Relaxed surfaces of SrLuMgGa2FSe6 (P312)

Miller indices refer to the conventional cell with roughly a = 6.8 Å, c = 7.9 Å. A slab's termination, or an adsorbate's site, needn't be the most stable one. Unless it was free, the lattice is the bulk crystal's, which may come from another functional.

A (2-1-12) slab (5 F, 10 Ga, 5 Lu, 5 Mg, 30 Se and 5 Sr atoms), relaxed in r2SCAN+rVV10 with the first 34 atoms held:
60
Lattice="10.2973 0 0 0 11.683 0 0 0 30.3248" pbc="T T F"
Se 9.82 5.798 12.29
Se 9.747 2.055 12.374
Se 9.697 9.671 12.432
Sr 6.609 1.947 12.614
Mg 1.461 3.894 12.614
F 6.609 5.841 12.614
Lu 1.461 7.789 12.614
Se 3.521 9.671 12.797
Se 3.472 2.055 12.854
Se 3.399 5.798 12.938
Ga 2.93 0 13.888
Ga 8.08 5.841 13.889
Se 7.611 11.639 14.838
Se 7.538 7.897 14.923
Se 7.488 3.83 14.98
F 4.4 0 15.162
Lu 9.549 1.947 15.162
Sr 4.4 7.789 15.162
Mg 9.549 9.736 15.162
Se 1.312 3.83 15.345
Se 1.263 7.897 15.402
Se 1.189 11.639 15.487
Ga 5.871 0 16.437
Ga 0.72 5.841 16.436
Se 5.402 5.798 17.387
Se 5.329 2.055 17.471
Se 5.279 9.671 17.528
Sr 2.191 1.947 17.711
Mg 7.34 3.894 17.711
F 2.191 5.841 17.711
Lu 7.34 7.789 17.711
Se 9.4 9.671 17.893
Se 9.351 2.055 17.95
Se 9.277 5.798 18.035
Se 8.403 9.692 7.649
Ga 7.475 10.979 9.151
Se 1.75 11.678 9.665
Se 1.654 7.649 9.928
Se 5.726 7.702 10.012
Sr 8.905 7.748 10.001
F 8.704 0.284 10.192
Lu 3.8 1.625 10.228
Se 5.456 3.718 10.198
Mg 3.584 9.251 10.199
Se 5.585 11.358 10.436
Ga 5.118 5.859 11.282
Ga 0.043 11.672 11.304
Ga 3.683 5.859 19.043
Ga 8.757 11.672 19.021
Se 3.215 11.358 19.889
F 0.096 0.284 20.133
Lu 5 1.625 20.097
Se 3.344 3.718 20.127
Mg 5.216 9.251 20.126
Se 3.075 7.702 20.313
Sr 10.192 7.748 20.324
Se 7.147 7.649 20.397
Se 7.05 11.678 20.66
Ga 1.326 10.979 21.174
Se 0.397 9.692 22.676

A (0001) slab (4 F, 8 Ga, 4 Lu, 4 Mg, 24 Se and 4 Sr atoms), relaxed in r2SCAN+rVV10:
48
Lattice="6.7452 0 0 0 11.683 0 0 0 30.9612" pbc="T T F"
F 0.641 11.141 7.809
Sr 2.651 9.921 8.13
Ga 0.063 0.06 9.575
Se 1.292 2.039 9.72
Se 4.43 0.034 9.786
Se 1.018 6.038 9.827
Se 4.509 7.944 9.844
Se 4.439 3.895 9.851
Ga 3.323 5.912 10.082
Se 1.068 9.808 10.536
Lu 0.037 3.891 11.316
Mg 3.353 1.988 11.503
Mg 0.006 7.705 11.709
Lu 3.557 9.833 11.767
Se 5.649 1.924 13.006
Se 2.227 3.817 13.183
Se 5.752 5.766 13.215
Se 2.258 7.845 13.234
Se 2.479 0.095 13.455
Se 5.689 9.543 13.484
Ga 0.112 11.622 13.522
Ga 3.418 5.818 13.568
Sr 6.744 3.701 15.335
F 6.675 0.141 15.47
F 3.443 5.982 15.491
Sr 3.373 9.542 15.627
Ga 3.26 5.781 17.439
Ga 6.7 11.66 17.393
Se 4.429 3.702 17.477
Se 0.893 5.936 17.506
Se 1.114 2.003 17.727
Se 4.366 11.607 17.746
Se 1.146 9.658 17.778
Se 4.469 7.765 17.956
Lu 6.56 3.992 19.194
Mg 3.367 1.863 19.253
Mg 0.02 7.829 19.458
Lu 3.336 9.732 19.645
Se 2.304 3.967 20.425
Ga 0.05 0.071 20.879
Se 2.355 0.197 21.134
Se 5.609 2.102 21.118
Se 5.679 9.736 21.11
Se 5.687 5.875 21.175
Se 2.08 7.88 21.241
Ga 3.309 5.901 21.386
Sr 0.722 4.079 22.831
F 2.732 5.3 23.152

A (2-1-11) slab (4 F, 8 Ga, 4 Lu, 4 Mg, 24 Se and 4 Sr atoms), relaxed in r2SCAN+rVV10 with the first 21 atoms held:
48
Lattice="10.2973 0 0 3.6698 9.6212 0 0 0 27.0035" pbc="T T F"
Se 4.266 7.589 11.122
Se 8.561 1.3 11.192
Se 6.402 4.357 11.294
Mg 5.879 1.685 11.568
Lu 3.67 4.892 11.568
Se 3.197 2.149 11.841
Se 8.953 8.663 11.943
Se 11.235 5.297 12.013
Ga 13.227 9.111 12.341
F 0.73 0.503 13.115
Sr 6.609 6.917 13.115
Ga 2.201 1.516 13.889
Se 6.475 2.017 14.217
Se 4.143 5.35 14.286
Se 12.281 8.406 14.389
Mg 11.758 5.735 14.662
Lu 9.549 8.942 14.662
Se 9.076 6.199 14.935
Se 11.162 3.092 15.038
Se 6.817 9.346 15.107
Ga 5.139 3.54 15.435
Se 0.242 0.072 7.724
Se 6.046 5.824 7.701
Se 8.992 3.416 8.099
Lu 8.099 0.809 8.536
Ga 4.985 3.848 8.458
Mg 3.5 7.349 8.61
Se 11.147 7.735 8.67
Se 5.384 1.579 8.771
Se 2.834 4.65 8.908
Ga 7.634 4.902 9.237
Sr 0.982 2.274 9.694
F 8.632 6.246 10.096
Ga 10.297 7.075 10.735
Sr 8.936 1.268 16.203
F 6.338 5.102 16.386
Ga 8.204 5.456 17.008
Sr 4.773 7.099 17.1
Se 6.4 0.011 17.346
Se 4.169 3 17.525
Se 11.998 6.078 17.455
Mg 3.729 0.325 17.598
Lu 1.39 3.251 17.666
Se 1.137 0.535 18.122
Se 8.969 3.576 18.158
Ga 10.26 7.528 18.421
Se 7.723 7.205 18.563
F 10.715 7.621 20.115

A (11-24) slab (7 F, 14 Ga, 7 Lu, 7 Mg, 42 Se and 7 Sr atoms), relaxed in r2SCAN+rVV10 with the first 32 atoms held:
84
Lattice="11.683 0 0 0 15.5733 0 0 0 26.2555" pbc="T T F"
Se 5.885 11.636 11.164
F 5.841 0.978 11.443
Sr 9.736 0.978 11.443
Ga 0 4.872 11.442
Mg 1.947 8.764 11.443
Lu 9.736 8.764 11.443
Ga 0 12.657 11.444
Se 5.885 5.893 11.722
Se 9.628 5.99 11.778
Se 2.012 6.055 11.816
Se 7.853 14.395 12.755
Se 3.786 14.461 12.793
Se 0.044 14.558 12.849
Ga 5.841 0.005 13.129
F 0 3.899 13.128
Sr 3.894 3.899 13.128
Ga 5.841 7.793 13.127
Lu 3.894 11.686 13.128
Mg 7.789 11.686 13.128
Se 0.044 8.814 13.407
Se 3.786 8.911 13.463
Se 7.853 8.977 13.501
Se 2.012 1.744 14.44
Se 9.628 1.809 14.478
Se 5.885 1.906 14.534
Ga 0 2.927 14.814
F 5.841 6.821 14.813
Sr 9.736 6.821 14.813
Ga 0 10.715 14.812
Mg 1.947 14.607 14.813
Lu 9.736 14.607 14.813
Se 5.885 11.736 15.092
Se 6.527 1.358 7.651
Se 1.925 5.406 7.656
Se 9.529 5.441 7.665
Se 2.127 0.447 7.761
Se 5.908 5.276 7.926
F 5.925 10.831 8.166
Lu 8.93 2.81 8.324
Se 9.608 0.047 8.427
Ga 11.573 6.331 8.413
Mg 1.846 2.98 8.498
Ga 0.181 15.288 8.66
Sr 7.945 11.7 8.777
Ga 5.884 3.167 9.03
Se 3.631 8.627 9.332
Se 11.648 8.435 9.433
Se 7.803 8.652 9.407
Lu 3.9 5.942 9.658
Mg 7.783 5.934 9.74
Ga 5.65 9.687 9.721
F 0.243 13.718 9.677
Se 11.428 2.961 9.945
Sr 4.49 15.565 9.857
Se 3.766 3.003 10.197
Se 7.757 3.272 10.613
Se 1.973 11.438 11.093
Se 9.657 11.542 11.168
Se 9.657 11.83 15.087
Se 1.973 11.934 15.162
Se 7.757 4.526 15.643
Se 3.766 4.796 16.058
Se 11.428 4.837 16.31
Sr 4.49 7.807 16.399
Mg 7.783 1.865 16.516
Ga 5.65 13.685 16.534
Lu 3.9 1.856 16.597
F 0.243 9.654 16.579
Se 7.803 14.72 16.848
Se 11.648 14.937 16.823
Se 3.631 14.745 16.923
Ga 5.884 4.631 17.226
Sr 7.945 11.672 17.478
Ga 0.181 8.084 17.596
Ga 11.573 1.468 17.843
Mg 1.846 4.819 17.757
Se 9.608 7.751 17.828
Lu 8.93 4.989 17.932
F 5.925 12.541 18.089
Se 5.908 2.523 18.329
Se 2.127 7.351 18.494
Se 1.925 2.393 18.599
Se 9.529 2.358 18.591
Se 6.527 6.44 18.605
